Relaxed structures from a DFT study of EtSH adsorbed on bare Ru(0001)

They can include metastable forms and reference structures, such as a clean host or a free molecule. Learned potentials proposed many of the starting structures, and made any amorphous part.

A slab (C2H6Ru64S), relaxed in r2SCAN+rVV10 with the first 32 atoms held:
73
Lattice="10.788 0 0 -5.394 9.3427 0 0 0 27" pbc="T T F"
Ru 0 1.557 5
Ru 2.697 1.557 5
Ru 5.394 1.557 5
Ru 8.091 1.557 5
Ru -1.349 3.893 5
Ru 1.349 3.893 5
Ru 4.045 3.893 5
Ru 6.743 3.893 5
Ru -2.697 6.229 5
Ru 0 6.229 5
Ru 2.697 6.229 5
Ru 5.394 6.229 5
Ru -4.045 8.564 5
Ru -1.349 8.564 5
Ru 1.349 8.564 5
Ru 4.045 8.564 5
Ru 1.349 0.779 7.126
Ru 4.045 0.779 7.126
Ru 6.743 0.779 7.126
Ru 9.44 0.779 7.126
Ru 0 3.114 7.126
Ru 2.697 3.114 7.126
Ru 5.394 3.114 7.126
Ru 8.091 3.114 7.126
Ru -1.349 5.45 7.126
Ru 1.349 5.45 7.126
Ru 4.045 5.45 7.126
Ru 6.743 5.45 7.126
Ru -2.697 7.786 7.126
Ru 0 7.786 7.126
Ru 2.697 7.786 7.126
Ru 5.394 7.786 7.126
Ru 0.008 1.552 9.242
Ru 2.715 1.554 9.241
Ru 8.091 1.552 9.242
Ru -1.341 3.884 9.247
Ru 1.36 3.883 9.246
Ru 4.052 3.889 9.248
Ru 6.754 3.89 9.25
Ru -2.688 6.226 9.247
Ru 0.009 6.226 9.245
Ru 2.706 6.227 9.248
Ru 5.403 6.22 9.249
Ru -4.035 8.559 9.238
Ru -1.34 8.56 9.243
Ru 1.359 8.56 9.244
Ru 4.052 8.56 9.24
Ru 5.404 1.55 9.255
Ru 4.063 0.771 11.294
Ru 6.733 0.771 11.296
Ru 2.715 3.125 11.293
Ru 5.4 3.111 11.296
Ru 8.083 3.122 11.291
Ru 0.01 3.174 11.293
Ru -1.346 5.448 11.293
Ru 1.353 5.449 11.293
Ru 4.047 5.448 11.296
Ru 6.752 5.452 11.297
Ru 5.397 7.726 11.28
Ru -2.684 7.772 11.293
Ru 0.003 7.786 11.298
Ru 2.693 7.771 11.296
Ru 1.366 0.781 11.354
Ru 9.43 0.786 11.362
S 0.015 0.779 13.219
H -0.136 3.021 13.926
H 5.452 9.085 14.104
H 2.237 2.361 14.377
C 0.103 2.108 14.486
C 1.468 2.171 15.13
H -0.71 1.911 15.188
H 1.713 1.24 15.646
H 1.493 2.983 15.86

A slab (C2H6Ru64S), relaxed in r2SCAN+rVV10 with the first 32 atoms held:
73
Lattice="10.788 0 0 -5.394 9.3427 0 0 0 27" pbc="T T F"
Ru 0 1.557 5
Ru 2.697 1.557 5
Ru 5.394 1.557 5
Ru 8.091 1.557 5
Ru -1.349 3.893 5
Ru 1.349 3.893 5
Ru 4.045 3.893 5
Ru 6.743 3.893 5
Ru -2.697 6.229 5
Ru 0 6.229 5
Ru 2.697 6.229 5
Ru 5.394 6.229 5
Ru -4.045 8.564 5
Ru -1.349 8.564 5
Ru 1.349 8.564 5
Ru 4.045 8.564 5
Ru 1.349 0.779 7.126
Ru 4.045 0.779 7.126
Ru 6.743 0.779 7.126
Ru 9.44 0.779 7.126
Ru 0 3.114 7.126
Ru 2.697 3.114 7.126
Ru 5.394 3.114 7.126
Ru 8.091 3.114 7.126
Ru -1.349 5.45 7.126
Ru 1.349 5.45 7.126
Ru 4.045 5.45 7.126
Ru 6.743 5.45 7.126
Ru -2.697 7.786 7.126
Ru 0 7.786 7.126
Ru 2.697 7.786 7.126
Ru 5.394 7.786 7.126
Ru -0.002 1.552 9.239
Ru 2.705 1.552 9.242
Ru 5.411 1.554 9.244
Ru -1.337 3.891 9.25
Ru 1.358 3.883 9.247
Ru 4.056 3.882 9.246
Ru 6.749 3.889 9.248
Ru -2.688 6.219 9.247
Ru 0.009 6.226 9.246
Ru 2.706 6.227 9.246
Ru 5.404 6.227 9.246
Ru -4.04 8.56 9.239
Ru -1.336 8.56 9.239
Ru 1.357 8.56 9.244
Ru 4.056 8.56 9.244
Ru 8.101 1.55 9.255
Ru 6.761 0.77 11.295
Ru 9.432 0.771 11.296
Ru -0.005 3.121 11.291
Ru 5.41 3.125 11.294
Ru 8.098 3.112 11.297
Ru 2.706 3.171 11.292
Ru 1.351 5.448 11.293
Ru 4.051 5.449 11.292
Ru 6.744 5.449 11.295
Ru -1.337 5.45 11.296
Ru -2.694 7.724 11.281
Ru 0.016 7.771 11.292
Ru 2.701 7.787 11.298
Ru 5.39 7.77 11.296
Ru 1.341 0.788 11.356
Ru 4.065 0.785 11.361
S 2.691 0.753 13.22
H -2.555 7.864 13.955
H 2.646 1.802 14.087
H 5.856 8.525 14.377
C -2.799 8.782 14.502
C -4.17 8.727 15.135
H -1.993 8.988 15.21
H 0.972 0.322 15.633
H -4.201 7.925 15.876

A slab (C2H6Ru64S), relaxed in r2SCAN+rVV10 with the first 32 atoms held:
73
Lattice="10.788 0 0 -5.394 9.3427 0 0 0 27" pbc="T T F"
Ru 0 1.557 5
Ru 2.697 1.557 5
Ru 5.394 1.557 5
Ru 8.091 1.557 5
Ru -1.349 3.893 5
Ru 1.349 3.893 5
Ru 4.045 3.893 5
Ru 6.743 3.893 5
Ru -2.697 6.229 5
Ru 0 6.229 5
Ru 2.697 6.229 5
Ru 5.394 6.229 5
Ru -4.045 8.564 5
Ru -1.349 8.564 5
Ru 1.349 8.564 5
Ru 4.045 8.564 5
Ru 1.349 0.779 7.126
Ru 4.045 0.779 7.126
Ru 6.743 0.779 7.126
Ru 9.44 0.779 7.126
Ru 0 3.114 7.126
Ru 2.697 3.114 7.126
Ru 5.394 3.114 7.126
Ru 8.091 3.114 7.126
Ru -1.349 5.45 7.126
Ru 1.349 5.45 7.126
Ru 4.045 5.45 7.126
Ru 6.743 5.45 7.126
Ru -2.697 7.786 7.126
Ru 0 7.786 7.126
Ru 2.697 7.786 7.126
Ru 5.394 7.786 7.126
Ru 5.404 1.549 9.249
Ru 0.007 1.554 9.239
Ru 2.71 1.555 9.248
Ru 8.097 1.56 9.238
Ru -1.339 3.886 9.242
Ru 1.355 3.887 9.247
Ru 4.053 3.891 9.248
Ru -2.69 6.224 9.242
Ru 0.008 6.223 9.241
Ru 2.71 6.224 9.248
Ru 5.406 6.218 9.242
Ru -4.036 8.558 9.238
Ru -1.34 8.558 9.247
Ru 1.36 8.563 9.25
Ru 6.755 3.889 9.254
Ru 4.054 8.559 9.254
Ru 1.408 0.811 11.277
Ru 4.054 0.77 11.296
Ru 6.734 0.788 11.291
Ru 0.011 3.131 11.295
Ru 2.702 3.117 11.295
Ru 5.4 3.111 11.296
Ru 8.094 3.125 11.295
Ru -1.345 5.449 11.297
Ru 1.345 5.436 11.287
Ru 4.051 5.427 11.291
Ru 6.758 5.439 11.294
Ru -2.674 7.779 11.291
Ru -0.007 7.784 11.288
Ru 2.653 7.753 11.309
Ru 9.431 0.781 11.363
Ru 5.402 7.769 11.366
S 4.893 9.055 13.219
H 2.16 8.029 13.697
H 0.504 0.325 13.904
H 3.237 6.658 14.072
C 2.854 7.61 14.445
C 3.965 8.573 14.756
H 8.997 0.173 15.168
H 2.257 7.416 15.339
H 4.719 8.143 15.417

A slab (C2H6Ru64S), relaxed in r2SCAN+rVV10 with the first 32 atoms held:
73
Lattice="10.788 0 0 -5.394 9.3427 0 0 0 27" pbc="T T F"
Ru 0 1.557 5
Ru 2.697 1.557 5
Ru 5.394 1.557 5
Ru 8.091 1.557 5
Ru -1.349 3.893 5
Ru 1.349 3.893 5
Ru 4.045 3.893 5
Ru 6.743 3.893 5
Ru -2.697 6.229 5
Ru 0 6.229 5
Ru 2.697 6.229 5
Ru 5.394 6.229 5
Ru -4.045 8.564 5
Ru -1.349 8.564 5
Ru 1.349 8.564 5
Ru 4.045 8.564 5
Ru 1.349 0.779 7.126
Ru 4.045 0.779 7.126
Ru 6.743 0.779 7.126
Ru 9.44 0.779 7.126
Ru 0 3.114 7.126
Ru 2.697 3.114 7.126
Ru 5.394 3.114 7.126
Ru 8.091 3.114 7.126
Ru -1.349 5.45 7.126
Ru 1.349 5.45 7.126
Ru 4.045 5.45 7.126
Ru 6.743 5.45 7.126
Ru -2.697 7.786 7.126
Ru 0 7.786 7.126
Ru 2.697 7.786 7.126
Ru 5.394 7.786 7.126
Ru 0.01 1.554 9.218
Ru 5.401 1.554 9.244
Ru -1.337 3.89 9.246
Ru 1.355 3.895 9.245
Ru 6.744 3.892 9.246
Ru 0.008 6.224 9.243
Ru 2.704 6.222 9.245
Ru 5.403 6.218 9.248
Ru -4.037 8.561 9.25
Ru -1.341 8.559 9.244
Ru 1.358 8.56 9.248
Ru 4.045 8.561 9.25
Ru 8.1 1.545 9.257
Ru 2.706 1.551 9.254
Ru 4.061 3.891 9.254
Ru -2.689 6.224 9.25
Ru 1.407 0.745 11.341
Ru 4.061 0.769 11.291
Ru 6.719 0.782 11.314
Ru 2.741 3.135 11.288
Ru 5.405 3.103 11.294
Ru 8.059 3.145 11.289
Ru 0.007 3.181 11.34
Ru -1.347 5.454 11.293
Ru 1.351 5.454 11.293
Ru 4.049 5.456 11.293
Ru 6.753 5.453 11.293
Ru 5.407 7.731 11.288
Ru -2.688 7.776 11.292
Ru -0.006 7.78 11.295
Ru 2.694 7.756 11.313
Ru 9.414 0.756 11.384
H 8.095 0.005 12.399
S 0.043 1.594 12.972
H 8.387 1.919 14.588
H -1.493 3.436 14.679
C -0.267 1.663 14.783
H -0.301 0.621 15.105
C 9.238 2.414 15.06
H 0.614 2.148 15.206
H 9.062 2.454 16.137

A slab (C2H6Ru64S), relaxed in rev-vdW-DF2 with the first 32 atoms held:
73
Lattice="10.8452 0 0 -5.4226 9.3922 0 0 0 27.1431" pbc="T T F"
Ru 0 1.565 5.026
Ru 2.711 1.565 5.026
Ru 5.423 1.565 5.026
Ru 8.134 1.565 5.026
Ru -1.356 3.914 5.026
Ru 1.356 3.914 5.026
Ru 4.066 3.914 5.026
Ru 6.779 3.914 5.026
Ru -2.711 6.262 5.026
Ru 0 6.262 5.026
Ru 2.711 6.262 5.026
Ru 5.423 6.262 5.026
Ru -4.066 8.609 5.026
Ru -1.356 8.609 5.026
Ru 1.356 8.609 5.026
Ru 4.066 8.609 5.026
Ru 1.356 0.783 7.164
Ru 4.066 0.783 7.164
Ru 6.779 0.783 7.164
Ru 9.49 0.783 7.164
Ru 0 3.131 7.164
Ru 2.711 3.131 7.164
Ru 5.423 3.131 7.164
Ru 8.134 3.131 7.164
Ru -1.356 5.479 7.164
Ru 1.356 5.479 7.164
Ru 4.066 5.479 7.164
Ru 6.779 5.479 7.164
Ru -2.711 7.827 7.164
Ru 0 7.827 7.164
Ru 2.711 7.827 7.164
Ru 5.423 7.827 7.164
Ru 0.006 1.562 9.29
Ru 2.727 1.564 9.291
Ru 5.431 1.559 9.303
Ru 8.132 1.562 9.291
Ru -1.35 3.905 9.293
Ru 1.365 3.905 9.293
Ru 4.072 3.91 9.295
Ru 6.788 3.911 9.297
Ru -2.704 6.26 9.295
Ru 0.007 6.26 9.293
Ru 2.719 6.261 9.295
Ru 5.429 6.256 9.296
Ru -4.058 8.604 9.287
Ru -1.349 8.606 9.291
Ru 1.364 8.606 9.292
Ru 4.072 8.606 9.289
Ru 5.425 7.768 11.341
Ru 1.373 0.786 11.412
Ru 4.082 0.776 11.356
Ru 6.768 0.775 11.358
Ru 9.478 0.791 11.419
Ru 2.727 3.142 11.355
Ru 5.427 3.129 11.357
Ru 8.126 3.139 11.353
Ru 0.008 3.192 11.353
Ru -1.354 5.478 11.354
Ru 1.359 5.478 11.354
Ru 4.067 5.478 11.356
Ru 6.787 5.482 11.358
Ru -2.699 7.814 11.355
Ru 0.002 7.828 11.36
Ru 2.706 7.813 11.358
S 0.013 0.772 13.293
H -0.134 3.018 14.027
H 5.476 9.107 14.173
H 2.248 2.34 14.485
C 0.102 2.095 14.586
C 1.468 2.145 15.238
H -0.722 1.888 15.286
H 1.71 1.204 15.753
H 1.493 2.958 15.98

A slab (C2H6Ru64S), relaxed in vdW-DF2 with the first 32 atoms held:
73
Lattice="11.1785 0 0 -5.5893 9.6809 0 0 0 27.9774" pbc="T T F"
Ru 0 1.613 5.181
Ru 2.795 1.613 5.181
Ru 5.589 1.613 5.181
Ru 8.384 1.613 5.181
Ru -1.398 4.034 5.181
Ru 1.398 4.034 5.181
Ru 4.191 4.034 5.181
Ru 6.987 4.034 5.181
Ru -2.795 6.455 5.181
Ru 0 6.455 5.181
Ru 2.795 6.455 5.181
Ru 5.589 6.455 5.181
Ru -4.191 8.874 5.181
Ru -1.398 8.874 5.181
Ru 1.398 8.874 5.181
Ru 4.191 8.874 5.181
Ru 1.398 0.807 7.384
Ru 4.191 0.807 7.384
Ru 6.987 0.807 7.384
Ru 9.782 0.807 7.384
Ru 0 3.227 7.384
Ru 2.795 3.227 7.384
Ru 5.589 3.227 7.384
Ru 8.384 3.227 7.384
Ru -1.398 5.647 7.384
Ru 1.398 5.647 7.384
Ru 4.191 5.647 7.384
Ru 6.987 5.647 7.384
Ru -2.795 8.068 7.384
Ru 0 8.068 7.384
Ru 2.795 8.068 7.384
Ru 5.589 8.068 7.384
Ru 0.006 1.612 9.58
Ru 2.807 1.609 9.583
Ru 5.597 1.607 9.589
Ru 8.384 1.607 9.585
Ru -1.393 4.027 9.575
Ru 1.408 4.027 9.575
Ru 4.196 4.029 9.579
Ru 6.997 4.03 9.581
Ru 5.595 6.446 9.578
Ru -2.789 6.455 9.579
Ru 0.006 6.454 9.577
Ru 2.802 6.456 9.579
Ru -4.183 8.871 9.574
Ru -1.392 8.871 9.576
Ru 1.406 8.871 9.577
Ru 4.196 8.873 9.576
Ru 4.209 0.798 11.704
Ru 6.974 0.798 11.705
Ru 2.809 3.24 11.7
Ru 5.593 3.226 11.703
Ru 8.377 3.236 11.699
Ru 0.006 3.306 11.689
Ru -1.398 5.647 11.7
Ru 1.402 5.648 11.699
Ru 4.19 5.646 11.701
Ru 6.995 5.65 11.703
Ru 5.591 7.992 11.679
Ru -2.783 8.056 11.701
Ru 0.001 8.069 11.706
Ru 2.79 8.055 11.705
Ru 1.414 0.815 11.77
Ru 9.768 0.822 11.773
S 0.022 0.782 13.771
H -0.138 3.018 14.617
H 5.663 9.386 14.611
H 2.267 2.386 15.043
C 0.117 2.091 15.134
H -0.681 1.841 15.835
C 1.5 2.145 15.782
H 1.759 1.195 16.254
H 1.508 2.921 16.552

A slab (C2H6Ru64S), relaxed in rev-vdW-DF2 with the first 32 atoms held:
73
Lattice="10.8452 0 0 -5.4226 9.3922 0 0 0 27.1431" pbc="T T F"
Ru 0 1.565 5.026
Ru 2.711 1.565 5.026
Ru 5.423 1.565 5.026
Ru 8.134 1.565 5.026
Ru -1.356 3.914 5.026
Ru 1.356 3.914 5.026
Ru 4.066 3.914 5.026
Ru 6.779 3.914 5.026
Ru -2.711 6.262 5.026
Ru 0 6.262 5.026
Ru 2.711 6.262 5.026
Ru 5.423 6.262 5.026
Ru -4.066 8.609 5.026
Ru -1.356 8.609 5.026
Ru 1.356 8.609 5.026
Ru 4.066 8.609 5.026
Ru 1.356 0.783 7.164
Ru 4.066 0.783 7.164
Ru 6.779 0.783 7.164
Ru 9.49 0.783 7.164
Ru 0 3.131 7.164
Ru 2.711 3.131 7.164
Ru 5.423 3.131 7.164
Ru 8.134 3.131 7.164
Ru -1.356 5.479 7.164
Ru 1.356 5.479 7.164
Ru 4.066 5.479 7.164
Ru 6.779 5.479 7.164
Ru -2.711 7.827 7.164
Ru 0 7.827 7.164
Ru 2.711 7.827 7.164
Ru 5.423 7.827 7.164
Ru 0.009 1.563 9.268
Ru 2.719 1.56 9.301
Ru 5.428 1.563 9.291
Ru 8.141 1.556 9.304
Ru -1.347 3.911 9.294
Ru 1.361 3.916 9.294
Ru 4.08 3.911 9.3
Ru 6.78 3.912 9.293
Ru -2.704 6.257 9.298
Ru 0.007 6.258 9.29
Ru 2.716 6.256 9.293
Ru 5.43 6.254 9.294
Ru -4.06 8.607 9.297
Ru -1.349 8.605 9.291
Ru 1.363 8.606 9.295
Ru 4.066 8.607 9.299
Ru 1.416 0.748 11.4
Ru 4.081 0.774 11.352
Ru 6.754 0.786 11.375
Ru 9.464 0.762 11.438
Ru 5.433 3.121 11.355
Ru 0.004 3.199 11.4
Ru 2.755 3.153 11.35
Ru 8.1 3.163 11.351
Ru -1.354 5.484 11.355
Ru 1.357 5.485 11.355
Ru 4.069 5.485 11.353
Ru 6.788 5.482 11.354
Ru -2.703 7.818 11.354
Ru -0.008 7.821 11.357
Ru 2.707 7.798 11.374
Ru 5.434 7.772 11.35
H 8.131 0.002 12.464
S 0.045 1.599 13.039
H 8.466 1.847 14.742
H -1.491 3.39 14.839
C -0.225 1.629 14.872
H -0.229 0.571 15.172
C 9.329 2.352 15.2
H 0.667 2.124 15.282
H 9.182 2.367 16.291

A slab (C2H6Ru64S), relaxed in vdW-DF2 with the first 32 atoms held:
73
Lattice="11.1785 0 0 -5.5893 9.6809 0 0 0 27.9774" pbc="T T F"
Ru 0 1.613 5.181
Ru 2.795 1.613 5.181
Ru 5.589 1.613 5.181
Ru 8.384 1.613 5.181
Ru -1.398 4.034 5.181
Ru 1.398 4.034 5.181
Ru 4.191 4.034 5.181
Ru 6.987 4.034 5.181
Ru -2.795 6.455 5.181
Ru 0 6.455 5.181
Ru 2.795 6.455 5.181
Ru 5.589 6.455 5.181
Ru -4.191 8.874 5.181
Ru -1.398 8.874 5.181
Ru 1.398 8.874 5.181
Ru 4.191 8.874 5.181
Ru 1.398 0.807 7.384
Ru 4.191 0.807 7.384
Ru 6.987 0.807 7.384
Ru 9.782 0.807 7.384
Ru 0 3.227 7.384
Ru 2.795 3.227 7.384
Ru 5.589 3.227 7.384
Ru 8.384 3.227 7.384
Ru -1.398 5.647 7.384
Ru 1.398 5.647 7.384
Ru 4.191 5.647 7.384
Ru 6.987 5.647 7.384
Ru -2.795 8.068 7.384
Ru 0 8.068 7.384
Ru 2.795 8.068 7.384
Ru 5.589 8.068 7.384
Ru 0.01 1.611 9.551
Ru 2.801 1.606 9.59
Ru 5.595 1.611 9.575
Ru 8.392 1.6 9.593
Ru -1.385 4.032 9.582
Ru 1.399 4.036 9.583
Ru 4.206 4.032 9.584
Ru 6.987 4.034 9.575
Ru -2.788 6.449 9.583
Ru 2.8 6.448 9.578
Ru 5.597 6.445 9.577
Ru 0.006 6.451 9.575
Ru -4.184 8.874 9.585
Ru -1.391 8.87 9.575
Ru 1.404 8.871 9.581
Ru 4.189 8.875 9.588
Ru 4.207 0.796 11.698
Ru 6.958 0.817 11.726
Ru 5.601 3.211 11.699
Ru 2.847 3.254 11.692
Ru 8.342 3.266 11.692
Ru -1.395 5.651 11.702
Ru 1.399 5.654 11.701
Ru 4.192 5.658 11.698
Ru 6.998 5.651 11.698
Ru 2.793 8.031 11.724
Ru 5.603 8.004 11.693
Ru -2.786 8.061 11.7
Ru -0.012 8.061 11.703
Ru 1.47 0.763 11.755
Ru 9.751 0.783 11.796
Ru 0.002 3.308 11.755
H 8.377 0.003 12.798
S 0.046 1.647 13.451
C -0.22 1.646 15.331
H 8.792 1.814 15.252
H -1.545 3.37 15.36
H -0.196 0.592 15.61
H 0.655 2.156 15.735
C 9.644 2.332 15.698
H 9.521 2.322 16.784
